Relaxed structures: Ca3W2N6

Films of Ca3W2N6 with (101) faces were cut to different thicknesses. Each has the bulk's composition, and bare surfaces. Indices refer to the conventional cell of the ordered crystal (I4/mmm). The in-plane lattice was held at the bulk's, and all atoms relaxed.

The (101) surface of Ca3W2N6 (I4/mmm), 3.8 Å film, relaxed in r2SCAN:
11
Lattice="10.2136 0.0085 0 -0.742 3.8133 0 0 0 16.1679" pbc="T T F"
N 1.126 0.198 6.365
W 1.139 2.179 6.787
N 2.875 2.517 7.19
Ca 5.129 2.956 7.525
N 7.515 1.441 7.704
Ca 8.73 3.656 8.084
N 0.474 2.05 8.464
Ca 2.86 0.535 8.643
N 5.114 0.974 8.978
W 6.85 1.311 9.381
N 6.863 3.293 9.802

The (101) surface of Ca3W2N6 (I4/mmm), 3.8 Å film, relaxed in PBEsol:
11
Lattice="10.1374 -0.0001 0 -0.7397 3.8015 0 0 0 16.1679" pbc="T T F"
N 1.117 0.196 6.374
W 1.12 2.169 6.787
N 2.858 2.508 7.201
Ca 5.091 2.942 7.543
N 7.475 1.433 7.702
Ca 8.662 3.637 8.084
N 0.451 2.039 8.466
Ca 2.836 0.53 8.625
N 5.069 0.965 8.967
W 6.806 1.303 9.381
N 6.81 3.276 9.794

The (101) surface of Ca3W2N6 (I4/mmm), 7.6 Å film, relaxed in r2SCAN:
22
Lattice="10.2136 0.0085 0 -0.742 3.8133 0 0 0 19.9666" pbc="T T F"
N 1.223 0.217 6.192
W 1.192 2.189 6.666
N 2.863 2.515 7.242
Ca 5.162 2.962 7.549
N 7.27 1.393 7.703
Ca 8.707 3.652 7.969
N 0.287 2.013 8.24
Ca 2.741 0.512 8.821
N 5.021 0.956 9.364
W 6.799 1.302 9.493
N 6.795 3.28 9.777
N 0.449 0.066 10.189
W 0.444 2.044 10.474
N 2.223 2.39 10.603
Ca 4.502 2.834 11.145
N 6.957 1.332 11.727
Ca 8.008 3.516 11.997
N -0.027 1.952 12.264
Ca 2.082 0.384 12.418
N 4.381 0.831 12.725
W 6.052 1.156 13.301
N 6.02 3.129 13.775

The (101) surface of Ca3W2N6 (I4/mmm), 7.6 Å film, relaxed in PBEsol:
22
Lattice="10.1374 -0.0001 0 -0.7397 3.8015 0 0 0 19.9666" pbc="T T F"
N 1.227 0.218 6.21
W 1.184 2.182 6.679
N 2.855 2.507 7.269
Ca 5.135 2.951 7.589
N 7.24 1.387 7.721
Ca 8.636 3.632 7.98
N 0.272 2.004 8.253
Ca 2.725 0.509 8.826
N 4.978 0.947 9.376
W 6.761 1.294 9.519
N 6.747 3.264 9.79
N 0.44 0.064 10.176
W 0.426 2.034 10.448
N 2.209 2.381 10.591
Ca 4.462 2.82 11.141
N 6.915 1.324 11.714
Ca 7.949 3.498 11.987
N -0.053 1.941 12.245
Ca 2.052 0.378 12.377
N 4.332 0.822 12.698
W 6.003 1.147 13.288
N 5.959 3.111 13.756

The (101) surface of Ca3W2N6 (I4/mmm), 11.4 Å film, relaxed in r2SCAN:
33
Lattice="10.2136 0.0085 0 -0.742 3.8133 0 0 0 23.7653" pbc="T T F"
N 1.181 0.208 6.175
W 1.157 2.183 6.651
N 2.822 2.507 7.224
Ca 5.131 2.956 7.523
N 7.202 1.38 7.682
Ca 8.636 3.638 7.935
N 0.266 2.009 8.236
Ca 2.683 0.501 8.825
N 4.926 0.937 9.374
W 6.709 1.284 9.485
N 6.684 3.258 9.72
N 0.392 0.055 10.095
W 0.379 2.031 10.406
N 2.134 2.373 10.704
Ca 4.49 2.831 11.163
N 6.832 1.308 11.649
Ca 7.985 3.511 11.883
N -0.333 1.893 12.116
Ca 2.008 0.369 12.602
N 4.364 0.828 13.061
W 6.12 1.169 13.359
N 6.106 3.146 13.67
N 9.285 3.764 14.045
W -0.21 1.917 14.281
N 1.573 2.263 14.391
Ca 3.816 2.7 14.941
N 6.232 1.191 15.529
Ca 7.334 3.385 15.83
N 9.51 1.829 16.083
Ca 1.367 0.245 16.242
N 3.676 0.694 16.541
W 5.341 1.018 17.114
N 5.317 2.992 17.59

The (101) surface of Ca3W2N6 (I4/mmm), 11.4 Å film, relaxed in PBEsol:
33
Lattice="10.1374 -0.0001 0 -0.7397 3.8015 0 0 0 23.7653" pbc="T T F"
N 1.185 0.209 6.21
W 1.153 2.176 6.678
N 2.818 2.5 7.259
Ca 5.108 2.945 7.571
N 7.175 1.375 7.71
Ca 8.566 3.618 7.96
N 0.261 2.002 8.268
Ca 2.666 0.498 8.843
N 4.882 0.929 9.397
W 6.67 1.277 9.519
N 6.635 3.242 9.738
N 0.379 0.052 10.104
W 0.364 2.022 10.401
N 2.123 2.364 10.709
Ca 4.456 2.818 11.172
N 6.798 1.302 11.644
Ca 7.922 3.493 11.883
N -0.351 1.883 12.121
Ca 1.991 0.366 12.593
N 4.325 0.82 13.057
W 6.083 1.162 13.364
N 6.068 3.132 13.662
N 9.21 3.744 14.027
W -0.223 1.908 14.246
N 1.565 2.256 14.369
Ca 3.781 2.687 14.923
N 6.186 1.182 15.498
Ca 7.278 3.368 15.805
N 9.409 1.81 16.056
Ca 1.339 0.239 16.194
N 3.629 0.685 16.506
W 5.294 1.009 17.087
N 5.262 2.975 17.556
